Relaxed structures: amorphous Zr63Mo22N10W5

A learned potential made each cell by melting and quenching, and DFT then relaxed it at 0 K.

A cell of the glass, with its volume free (22 Mo, 10 N, 5 W and 63 Zr atoms), relaxed in r2SCAN:
100
Lattice="12.4774 0 0 0 12.4774 0 0 0 12.4774" pbc="T T T"
Zr 4.89 2.96 0.39
Zr 10.238 3.183 0.399
Zr 6.01 0.304 0.639
Zr 0.145 5.245 0.588
Mo 9.883 9.431 0.737
Zr 2.314 3.278 0.978
N 10.955 1.164 1.093
N 4.057 11.751 1.136
Zr 1.922 10.972 1.197
Mo 5.035 5.627 1.48
Zr 7.386 7.919 1.543
Zr 3.458 8.26 1.485
Zr 0.258 8.393 1.548
Zr 10.111 6.435 1.594
Zr 7.451 3.129 1.823
Zr 11.415 11.49 1.79
Zr 0.318 1.658 2.259
W 8.401 10.964 2.308
Mo 2.607 5.976 2.395
Zr 5.458 10.39 2.37
Zr 3.541 0.75 2.79
Zr 9.613 1.185 3.007
Mo 6.669 0.821 3.108
Mo 10.521 8.883 3.186
Zr 4.665 3.725 3.604
Mo 1.565 3.97 3.554
Zr 10.813 3.964 3.619
Zr 7.729 5.668 3.586
Mo 0.225 6.425 3.752
Zr 5.051 7.438 3.868
Mo 1.988 8.241 4.117
Zr 0.574 10.712 4.178
Zr 8.022 8.663 4.284
N 5.882 9.571 4.51
Mo 10.008 11.001 4.515
Zr 3.762 10.289 4.788
N 9.899 2.288 4.916
Zr 7.664 2.873 4.897
Zr 12.043 1.324 4.969
Mo 2.31 2.22 5.11
W 10.615 6.118 5.118
Mo 2.855 5.747 5.166
N 6.811 6.934 5.183
Zr 6.95 11.371 5.245
Zr 5.11 1.115 5.407
N 5.731 3.159 5.912
Mo 2.326 0.009 6.041
Zr 11.001 8.668 6.006
Zr 5.495 5.363 6.12
Zr 0.593 4.358 6.185
Zr 9.431 0.69 6.432
Zr 6.074 8.638 6.54
Zr 8.357 6.342 6.643
Mo 3.475 7.977 6.602
Mo 11.988 11.464 6.634
Zr 10.174 3.537 6.721
Zr 0.955 7.352 6.719
W 1.672 10.142 6.906
Zr 8.823 10.431 7.406
Zr 4.104 2.723 7.519
N 6.554 10.62 7.465
Zr 0.898 1.689 7.662
Zr 4.344 11.165 7.73
Zr 7.114 3.479 7.866
Zr 11.149 5.882 8.134
Zr 6.803 0.33 8.206
N 5.083 4.768 8.176
Zr 3.009 5.459 8.188
Zr 9.291 7.877 9.027
Zr 12.253 9.346 8.997
N 5.829 2.253 9.077
Zr 6.318 6.439 9.051
Zr 11.317 12.452 9.098
Zr 3.166 8.608 9.298
Mo 9.156 1.248 9.411
Zr 6.49 9.592 9.463
Mo 8.8 4.744 9.556
N 0.431 1.49 9.784
Zr 11.309 3.147 9.818
Zr 1.796 11.846 9.755
Zr 0.634 6.364 10.115
Zr 4.537 0.949 10.225
Zr 4.983 4.085 10.229
Zr 2.06 2.904 10.389
Zr 9.504 10.35 10.49
Mo 7.113 11.924 10.755
Zr 7.364 2.383 10.871
W 10.313 5.638 11.175
Mo 8.345 7.703 11.455
W 11.244 8.004 11.48
Mo 1.694 8.682 11.598
Mo 12.245 10.461 11.602
Zr 4.22 10.64 11.63
Zr 5.415 7.705 11.704
Zr 2.993 5.941 11.802
Zr 12.405 0.939 11.851
Zr 7.389 5.248 12.25
Mo 2.97 0.694 12.435
Mo 7.216 10.184 12.427
Zr 9.286 0.17 12.455

A cell of the glass, with its volume free (22 Mo, 10 N, 5 W and 63 Zr atoms), relaxed in r2SCAN:
100
Lattice="12.4947 0 0 0 12.4947 0 0 0 12.4947" pbc="T T T"
Zr 7.112 8.32 0.036
Zr 7.626 11.361 0.007
Mo 5.197 0.3 0.313
Zr 4.146 7.931 0.38
Zr 10.15 9.705 0.388
N 9.769 1.947 0.74
Zr 9.582 6.48 0.773
Mo 6.146 3.057 1.41
Mo 1.909 6.488 1.355
Mo 11.974 7.888 1.482
W 5.337 10.475 1.607
Zr 11.724 2.63 1.714
Zr 9.733 0.061 1.911
Zr 0.563 12.299 2.011
Zr 3.951 2.158 2.281
Zr 1.744 9.315 2.255
W 1.794 4.185 2.394
Zr 8.79 2.847 2.558
Zr 4.757 5.464 2.616
Mo 6.446 7.722 2.739
Zr 8.135 9.816 2.688
Zr 11.662 5.489 2.778
Zr 6.693 0.329 2.957
Mo 4.143 8.561 3.016
Zr 3.411 11.703 3.236
Mo 10.198 7.865 3.303
Zr 11.495 10.316 3.521
Mo 1.555 1.847 3.709
N 8.847 0.942 3.767
N 1.265 10.739 3.753
Mo 6.122 3.379 4.032
Zr 7.968 5.618 4.003
Zr 1.976 6.561 4.282
Zr 11.049 1.234 4.393
W 0.493 3.882 4.717
Mo 10.202 4.147 4.702
Zr 5.796 10.401 4.857
Zr 8.923 11.559 5.02
Zr 3.408 3.994 5.076
Zr 5.404 7.105 5.209
Zr 4.658 1.191 5.271
N 11.128 11.687 5.319
Zr 0.858 12.051 5.371
Zr 8.13 2.153 5.546
Zr 2.181 9.272 5.549
Zr 8.405 8.239 5.593
Zr 11.558 6.505 5.82
N 7.308 6.274 6.053
N 1.391 7.168 6.319
Zr 11.188 9.747 6.447
Zr 6.049 4.473 6.625
Zr 11.323 3.127 6.829
Zr 1.78 1.846 7.074
Mo 1.201 5.074 7.057
Zr 8.93 5.252 7.09
Zr 3.478 6.79 7.338
Zr 10.818 0.067 7.47
Zr 5.481 9.362 7.512
Zr 3.706 11.728 7.503
Zr 6.971 12.259 7.504
Mo 8.64 10.104 7.611
Mo 1.059 10.66 7.708
Mo 3.196 3.959 7.926
Zr 6.811 7.122 8.122
Zr 4.969 2.014 8.216
Mo 10.018 7.809 8.175
Zr 0.575 7.862 8.209
N 5.271 12.307 8.957
Zr 9.397 2.083 9.148
Zr 11.356 5.362 9.109
Zr 7.229 3.596 9.562
Zr 11.339 10.429 9.588
Zr 2.452 9.643 9.726
Zr 1.091 0.041 9.778
Zr 0.089 2.87 9.845
Mo 4.945 4.838 9.763
Mo 8.925 12.015 9.88
Mo 2.796 2.794 10.136
Zr 2.022 5.826 10.071
Zr 8.379 9.267 10.084
Mo 6.729 0.744 10.219
Zr 4.766 7.54 10.2
Mo 3.814 0.451 10.358
Zr 8.629 6.24 10.372
Zr 5.47 10.606 10.518
Zr 11.286 7.733 10.96
N 10.596 5.664 11.306
Mo 5.147 2.572 11.442
Zr 11.084 0.709 11.704
N 9.131 8.014 11.734
Zr 9.88 3.635 11.807
W 1.471 8.134 11.931
N 12.087 2.852 12
Zr 0.021 5.023 12.241
Mo 0.251 10.447 12.188
W 7.84 1.642 12.444
Zr 1.626 1.921 12.427
Zr 6.617 5.209 12.366
Zr 2.881 11.164 12.438
Zr 3.534 4.647 12.463

A cell of the glass, with its volume free (22 Mo, 10 N, 5 W and 63 Zr atoms), relaxed in r2SCAN:
100
Lattice="12.4835 0 0 0 12.4835 0 0 0 12.4835" pbc="T T T"
N 8.977 2.042 0.142
Zr 0.305 1.774 0.941
Zr 4.439 4.554 0.931
Zr 1.213 7.963 0.88
Zr 4.642 8.038 0.879
Zr 5.322 1.358 0.966
Zr 10.191 3.594 1.052
Mo 1.242 4.245 1.125
W 6.802 5.876 1.12
Zr 0.942 11.166 1.177
Zr 9.469 6.847 1.301
N 11.603 7.542 1.34
Zr 8.986 10.684 1.759
Mo 3.909 10.98 1.944
Zr 8.246 1.224 2.088
Zr 2.832 1.169 2.311
Zr 7.147 8.138 2.504
Zr 11.835 5.76 2.657
W 6.405 3.312 2.775
Mo 6.364 10.957 2.81
Zr 11.427 8.994 2.982
Zr 2.268 5.872 3.082
Zr 11.281 12.419 3.053
Zr 2.354 9.075 3.264
Mo 3.94 3.476 3.436
Zr 8.351 5.019 3.565
Mo 10.417 2.518 3.694
Zr 5.162 5.98 3.674
Zr 0.658 3.026 3.773
N 10.125 10.684 3.752
Mo 1.333 12.048 4.034
Mo 5.028 8.963 4.248
Zr 5.898 0.978 4.354
Mo 9.775 6.958 4.423
N 0.597 5.223 4.492
Mo 3.753 11.491 4.48
Zr 8.537 9.428 4.584
Zr 8.913 12.249 5.069
Zr 0.344 7.284 5.317
Zr 2.979 1.753 5.382
Zr 8.438 2.727 5.538
Mo 3.641 7.269 5.503
Zr 11.125 4.632 5.554
Zr 11.578 10.548 5.644
Mo 11.144 1.251 5.79
Zr 7.001 7.097 5.825
Mo 6.198 10.895 5.772
Zr 2.262 4.706 5.921
Zr 5.674 3.64 5.985
Zr 2.248 9.732 6.096
Zr 10.135 7.835 6.839
N 9.296 1.122 6.888
Mo 4.234 12.14 6.974
Zr 0.465 2.667 7.159
Mo 8.166 9.94 7.169
Zr 1.094 12.21 7.339
Mo 8.726 5.126 7.404
Zr 5.004 9.087 7.486
Zr 7.141 0.787 7.586
Zr 2.239 7.113 7.766
W 4.023 2.057 7.913
Zr 4.947 5.569 7.937
Mo 0.075 9.291 7.962
Zr 10.005 2.813 8.233
Zr 10.175 11.969 8.216
Zr 11.679 5.635 8.501
N 9.584 6.616 8.645
Zr 7.399 7.443 8.725
W 7.216 3.716 8.841
Mo 2.568 10.153 8.807
N 12.311 3.542 9.029
Zr 2.183 4.059 9.062
Mo 2.478 0.584 9.517
Mo 7.666 10.513 9.569
Zr 4.979 11.92 9.589
Zr 10.145 8.514 9.704
Zr 12.383 1.523 10.013
Zr 3.794 7.597 10.072
N 10.627 0.161 10.251
Zr 5.3 2.432 10.322
Zr 0.724 8.072 10.296
Mo 5.572 9.286 10.373
Zr 0.057 11.077 10.387
Zr 9.109 5.577 10.55
Zr 8.278 1.205 10.647
Zr 5.941 5.831 10.933
Mo 9.36 11.125 11.108
Zr 12.075 4.026 11.164
Zr 2.939 10.092 11.601
Zr 2.64 2.751 11.749
Zr 2.135 5.78 11.657
N 9.773 7.428 11.654
Zr 7.81 8.347 11.835
W 3.066 0.204 11.974
Mo 11.607 6.43 11.98
N 0.73 9.675 11.992
Zr 7.329 3.468 12.369
Zr 11.029 9.245 12.426
Zr 6.193 11.038 12.391
Zr 10.569 0.525 12.478

A cell of the glass, with its volume free (22 Mo, 10 N, 5 W and 63 Zr atoms), relaxed in r2SCAN:
100
Lattice="12.5106 0 0 0 12.5106 0 0 0 12.5106" pbc="T T T"
Mo 11.694 0.628 0.149
Zr 2.875 11.538 0.09
Zr 8.042 9.985 0.531
Mo 1.621 6.102 0.58
W 10.667 10.124 0.65
Zr 5.076 1.423 0.946
Zr 6.265 4.902 1.337
Mo 0.627 3.588 1.4
N 8.393 5.268 1.69
Mo 9.574 12.364 1.656
Zr 2.054 1.352 1.802
Mo 3.778 6.423 1.778
Zr 0.411 10.988 1.831
W 10.876 2.153 1.976
Zr 8.709 7.503 2.024
Zr 10.507 4.844 2.095
Zr 11.798 8.027 2.236
Zr 5.616 8.832 2.158
Zr 7.769 2.208 2.664
Zr 6.926 11.627 2.679
Zr 3.801 11.54 2.815
Zr 2.307 8.628 2.868
Zr 3.651 3.926 3.16
Zr 0.959 5.829 3.211
N 0.229 9.523 3.462
Mo 5.054 1.482 3.621
Mo 8.112 5.359 3.758
Zr 10.33 10.12 3.8
Zr 12.118 0.651 3.891
W 0.86 3.208 3.895
Zr 5.676 6.407 3.974
Mo 9.252 0.31 4.185
Mo 10.163 6.727 4.475
Zr 10.128 3.225 4.659
Zr 1.326 10.772 4.901
Zr 4.492 9.726 4.97
Zr 7.68 8.333 5.051
N 2.436 8.842 5.141
Zr 2.713 0.984 5.241
N 4.491 4.941 5.163
Zr 6.209 3.512 5.255
Zr 3.005 6.715 5.256
Zr 0.187 8.135 5.259
Zr 6.541 0.27 5.369
N 10.638 1.161 5.52
Mo 12.094 5.096 5.497
N 0.669 0.068 5.877
Zr 2.881 3.883 6.35
Zr 11.034 11.617 6.382
Zr 12.488 2.086 6.516
Zr 8.669 5.322 6.812
Zr 10.15 8.36 6.766
Zr 9.112 1.593 7.007
Zr 8 10.761 6.967
Zr 5.511 5.909 7.084
Mo 5.525 8.799 7.132
Mo 4.953 1.566 7.23
Zr 2.507 8.995 7.327
Mo 0.851 6.196 7.378
W 10.995 3.994 7.49
Zr 4.527 11.469 7.715
Zr 1.137 12.038 7.948
Mo 6.4 3.377 8.296
Mo 3.154 6.331 8.285
Mo 2.726 1.852 8.466
Zr 7.756 7.979 8.548
Zr 12.269 9.16 8.766
Mo 9.978 11.238 8.877
Mo 4.038 3.816 9.195
Zr 1.012 4.026 9.19
Zr 7.522 0.805 9.312
Zr 10.982 6.134 9.316
Zr 11.166 1.405 9.472
N 11.314 3.803 9.515
Zr 9.073 3.564 9.572
Mo 6.946 5.507 9.58
Zr 4.739 8.343 9.621
Zr 2.445 10.535 10.069
Zr 6.905 10.56 10.054
Zr 1.508 6.925 10.266
Zr 4.487 0.772 10.489
N 11.85 7.806 10.471
Zr 9.844 8.86 10.748
Mo 12.123 11.386 10.682
Zr 1.37 1.166 10.96
Zr 6.369 3.237 11.208
Zr 4.37 5.763 11.291
W 9.486 11.872 11.296
Zr 11.652 3.653 11.62
N 6.515 5.466 11.737
Zr 6.598 7.725 11.795
Zr 8.707 5.403 12.032
Zr 0.419 9.088 11.957
Zr 2.96 3.438 12.11
Mo 7.189 0.177 12.265
N 3.144 1.236 12.296
Zr 9.072 2.159 12.273
Zr 11.502 6.551 12.279
Zr 3.447 8.44 12.428
Mo 5.476 10.711 12.466

A cell of the glass, with its volume free (22 Mo, 10 N, 5 W and 63 Zr atoms), relaxed in r2SCAN:
100
Lattice="12.471 0 0 0 12.471 0 0 0 12.471" pbc="T T T"
W 1.075 10.021 0
N 11.968 0.816 0.306
N 2.592 1.745 0.259
Mo 11.371 8.646 0.349
Zr 12.121 5.425 0.894
Mo 3.444 10.606 0.901
Zr 7.96 12.293 1.09
Zr 9.156 6.266 1.298
N 10.198 4.274 1.354
Zr 4.268 5.792 1.381
Zr 1.539 7.589 1.393
Zr 1.374 0.398 1.487
Zr 4.595 0.887 1.475
Mo 11.219 2.438 1.477
Zr 8.313 3.041 1.475
W 5.974 10.04 1.477
N 9.624 1.125 1.61
Zr 2.26 3.422 1.65
Zr 11.024 11.682 1.576
Mo 5.291 3.518 1.825
Zr 8.747 9.348 1.985
W 6.519 7.541 2.095
Mo 0.817 10.084 2.587
Mo 6.966 5.053 2.861
Zr 3.874 8.423 3.049
Zr 11.308 7.96 3.22
Zr 10.398 4.53 3.526
Zr 3.595 11.248 3.592
Zr 1.093 5.484 3.684
Zr 6.911 11.845 3.682
N 5.05 0.537 3.798
Zr 9.669 1.226 3.817
Zr 0.124 2.421 3.818
Zr 3.12 1.622 4.173
Zr 6.381 2.34 4.22
Mo 0.486 11.874 4.186
Zr 3.947 4.4 4.471
Zr 8.691 6.807 4.531
Zr 10.116 10.729 4.537
Mo 1.578 8.918 4.613
Zr 7.002 9.329 4.649
Zr 5.651 6.646 4.665
N 12.089 4.307 4.993
Zr 11.714 6.344 5.856
Zr 2.494 6.748 5.893
Zr 5.186 0.048 6.034
Zr 4.375 9.26 6.134
Mo 8.664 12.319 6.091
Mo 2.177 11.194 6.173
Zr 10.581 3.269 6.303
Zr 1.226 3.656 6.349
Zr 7.235 4.539 6.367
Zr 12.186 0.592 6.487
Zr 12.174 9.638 6.547
Mo 4.696 3.021 6.69
Mo 2.884 1.083 6.812
Mo 6.965 7.63 7.04
Zr 9.526 8.649 7.029
Mo 7.659 1.778 7.252
Mo 4.818 6.315 7.397
N 8.845 3.509 7.541
N 12.243 2.699 7.707
Zr 6.865 10.741 7.744
Zr 9.505 5.651 8.045
Zr 2.116 8.533 8.188
Mo 12.193 7.045 8.307
W 3.942 11.122 8.378
Zr 9.949 11.371 8.439
Mo 1.072 11.484 8.454
Zr 2.642 5.129 8.73
Zr 1.679 1.917 8.936
Zr 5.117 1.144 8.964
Zr 10.85 1.768 9.073
Zr 5.553 4.094 9.127
Zr 5.058 8.56 9.2
Zr 12.298 4.455 9.29
W 7.086 6.361 9.32
Mo 8.125 8.847 9.408
Mo 7.945 0.49 9.621
Zr 8.258 3.377 9.636
Zr 11.661 9.307 9.652
N 7.994 10.942 9.698
N 1.746 3.747 10.254
Mo 2.48 10.158 10.286
Mo 4.434 6.14 10.583
Zr 9.939 7.051 10.796
Zr 0.929 7.344 10.899
Zr 5.924 10.985 10.92
Zr 12.277 12.017 10.989
Zr 3.019 0.119 11.237
Zr 3.729 3.198 11.427
Zr 9.351 10.464 11.447
Zr 6.486 1.744 11.643
Zr 10.26 4.14 11.605
Zr 0.586 2.459 11.69
Mo 2.108 5.246 11.738
Zr 9.827 1.182 11.784
Zr 7.012 8.121 11.839
Zr 6.727 5.053 11.979
Zr 3.964 8.339 12.148

A cell of the glass, with its volume free (22 Mo, 10 N, 5 W and 63 Zr atoms), relaxed in r2SCAN:
100
Lattice="12.4728 0 0 0 12.4728 0 0 0 12.4728" pbc="T T T"
Zr 11.634 5.622 0.15
Zr 7.821 6.346 0.181
Zr 0.265 0.97 0.323
Zr 9.022 3.643 0.259
Zr 1.699 3.79 0.341
Zr 10.61 8.476 0.325
Zr 4.494 2.51 0.372
Zr 4.143 5.957 0.427
Zr 3.061 12.277 0.366
Mo 1.108 7.657 0.495
Zr 8.598 11.078 0.663
W 5.75 11.802 0.821
Zr 4.075 9.164 0.887
Mo 6.38 4.133 1.227
Zr 0.689 10.423 1.234
W 10.342 0.328 1.767
N 1.498 0 1.949
Zr 11.495 3.017 2.032
Zr 7.82 1.509 2.228
Mo 11.934 7.627 2.5
Mo 0.896 5.149 2.632
Zr 5.915 6.979 2.553
Zr 8.541 8.549 2.644
Zr 2.053 2.109 2.693
W 10.673 10.283 2.812
Zr 4.208 4.372 3.037
Zr 9.875 5.534 2.969
Zr 2.789 7.171 3.111
Zr 5.012 1.343 3.222
Zr 6.496 11.017 3.196
Zr 3.12 11.416 3.182
Zr 0.132 12.435 3.653
Mo 9.526 2.87 3.98
Zr 7.017 4.07 4.216
Zr 0.807 9.25 4.175
Mo 10.381 7.843 4.614
Zr 9.665 0.212 4.699
Mo 0.17 6.294 4.784
Zr 4.908 9.035 4.785
Zr 12.054 3.197 5.101
Zr 7.624 6.975 5.105
W 2.246 1.307 5.194
Zr 2.316 4.715 5.308
Zr 6.951 1.053 5.419
Mo 4.984 6.059 5.352
W 4.732 11.858 5.492
Zr 7.819 10.031 5.684
Zr 10.98 10.273 5.676
Mo 2.208 10.979 5.65
Zr 4.583 2.976 6.046
Zr 2.611 7.737 6.267
Zr 10.168 5.361 6.397
Mo 8.867 2.799 6.498
Mo 12.076 7.881 6.823
Zr 12.259 0.374 6.874
Mo 5.795 7.711 7.266
Zr 3.18 0.455 7.576
Mo 8.953 0.61 7.584
Zr 1.432 2.795 7.577
Zr 7.049 5.048 7.571
Zr 9.118 7.89 7.59
Mo 10.98 3.001 7.897
Zr 6.394 11.638 7.885
Zr 0.357 5.503 8.038
Zr 0.962 10.316 8.09
Zr 3.891 5.426 8.151
N 10.963 6.724 8.188
N 3.976 7.661 8.186
Zr 4.02 9.953 8.169
Zr 10.124 10.635 8.327
Zr 6.093 2.105 8.625
Mo 2.021 7.771 8.791
N 12.011 11.753 8.99
Mo 7.138 9.272 9.131
N 2.651 11.346 9.211
Mo 10.808 0.886 9.358
Zr 8.74 2.979 9.58
Zr 9.779 5.851 9.812
Mo 7.167 6.835 9.837
Zr 11.885 8.065 9.914
Zr 1.213 0.379 9.973
Zr 4.363 0.084 10.234
Zr 3.02 2.88 10.204
Zr 4.643 7.765 10.346
Zr 8.245 11.895 10.263
N 5.107 2.304 10.639
Zr 11.933 3.33 10.586
Zr 6 4.402 10.727
Zr 1.934 6.066 10.739
Mo 9.056 8.914 10.659
Zr 2.115 9.759 10.951
Mo 5.669 10.477 11.094
Zr 11.436 10.997 11.116
N 1.177 2.258 11.196
Zr 6.906 1.501 11.738
N 1.069 11.673 11.798
Mo 9.902 1.148 11.873
N 3.078 7.744 11.941
N 0.08 9.147 11.9
Mo 6.965 8.824 12.286
